Relaxed crystal structures

YRu6As4 (P-6m2), relaxed in r2SCAN:
{"group": "P-6m2", "cell": {"a": 7.126, "c": 3.831}, "sites": [["Y", "1a", 0, 0, 0], ["Ru", "3j", 0.5359, 0.4641, 0], ["Ru", "3k", 0.2008, 0.7992, 0.5], ["As", "1c", "1/3", "2/3", 0], ["As", "3k", 0.8109, 0.1891, 0.5]]}

Y2Mg2Ru (I4/mmm), relaxed in r2SCAN:
{"group": "I4/mmm", "cell": {"a": 3.432, "c": 20.248}, "sites": [["Ru", "2a", 0, 0, 0], ["Y", "4e", 0, 0, 0.419], ["Mg", "4e", 0, 0, 0.2035]]}

BaYRu4As4 (P4/mmm), relaxed in r2SCAN:
{"group": "P4/mmm", "cell": {"a": 4.177, "c": 11.197}, "sites": [["Y", "1a", 0, 0, 0], ["Ba", "1d", 0.5, 0.5, 0.5], ["Ru", "4i", 0, 0.5, 0.2204], ["As", "2h", 0.5, 0.5, 0.1172], ["As", "2g", 0, 0, 0.3349]]}

YRu2As2 (I4/mmm), relaxed in r2SCAN:
{"group": "I4/mmm", "cell": {"a": 4.161, "c": 10.082}, "sites": [["Y", "2a", 0, 0, 0], ["Ru", "4d", 0, 0.5, 0.25], ["As", "4e", 0, 0, 0.372]]}

YRuSi (Pnma), relaxed in r2SCAN:
{"group": "Pnma", "cell": {"a": 6.996, "b": 4.323, "c": 7.082}, "sites": [["Y", "4c", -0.0138, 0.25, 0.687], ["Ru", "4c", 0.1523, 0.25, 0.0672], ["Si", "4c", 0.3059, 0.25, 0.3944]]}

Y3Ru4Si4 (I4/mmm), relaxed in r2SCAN:
{"group": "I4/mmm", "cell": {"a": 4.191, "c": 22.465}, "sites": [["Y", "2a", 0, 0, 0], ["Y", "4e", 0, 0, 0.3022], ["Ru", "8g", 0, 0.5, 0.1059], ["Si", "4e", 0, 0, 0.4445], ["Si", "4e", 0, 0, 0.1589]]}

Y2Ru3Si3 (P4/nmm), relaxed in r2SCAN:
{"group": "P4/nmm", "origin": 1, "cell": {"a": 4.182, "c": 16.006}, "sites": [["Ru", "2a", 0, 0, 0], ["Ru", "4f", 0, 0, 0.2974], ["Si", "2c", 0, 0.5, 0.0691], ["Si", "2c", 0, 0.5, 0.2263], ["Si", "2c", 0, 0.5, 0.628], ["Y", "2c", 0, 0.5, 0.8518], ["Y", "2c", 0, 0.5, 0.4267]]}

YAsTe (P4/nmm), relaxed in r2SCAN:
{"group": "P4/nmm", "origin": 1, "cell": {"a": 4.067, "c": 9.162}, "sites": [["As", "2a", 0, 0, 0], ["Y", "2c", 0, 0.5, 0.2517], ["Te", "2c", 0, 0.5, 0.628]]}

Y2Ru3Si3 (Pmmn), relaxed in r2SCAN:
{"group": "Pmmn", "origin": 2, "cell": {"a": 4.223, "b": 4.153, "c": 16.195}, "sites": [["Ru", "2b", 0.25, 0.75, -0.0011], ["Si", "2a", 0.25, 0.25, 0.0695], ["Y", "2a", 0.25, 0.25, 0.8597], ["Ru", "2a", 0.25, 0.25, 0.2178], ["Si", "2b", 0.25, 0.75, 0.2826], ["Y", "2b", 0.25, 0.75, 0.6489], ["Ru", "2b", 0.25, 0.75, 0.4262], ["Si", "2a", 0.25, 0.25, 0.5025]]}

Y2Ru3Si3 (P4/nmm), relaxed in r2SCAN:
{"group": "P4/nmm", "origin": 1, "cell": {"a": 4.18, "c": 32.082}, "sites": [["Ru", "2a", 0, 0, 0], ["Ru", "2b", 0, 0, 0.5], ["Ru", "4f", 0, 0, 0.1482], ["Ru", "4f", 0, 0, 0.2965], ["Si", "2c", 0, 0.5, 0.0346], ["Si", "2c", 0, 0.5, 0.1136], ["Si", "2c", 0, 0.5, 0.8174], ["Si", "2c", 0, 0.5, 0.7389], ["Si", "2c", 0, 0.5, 0.3337], ["Si", "2c", 0, 0.5, 0.5382], ["Y", "2c", 0, 0.5, 0.926], ["Y", "2c", 0, 0.5, 0.2221], ["Y", "2c", 0, 0.5, 0.6385], ["Y", "2c", 0, 0.5, 0.4351]]}
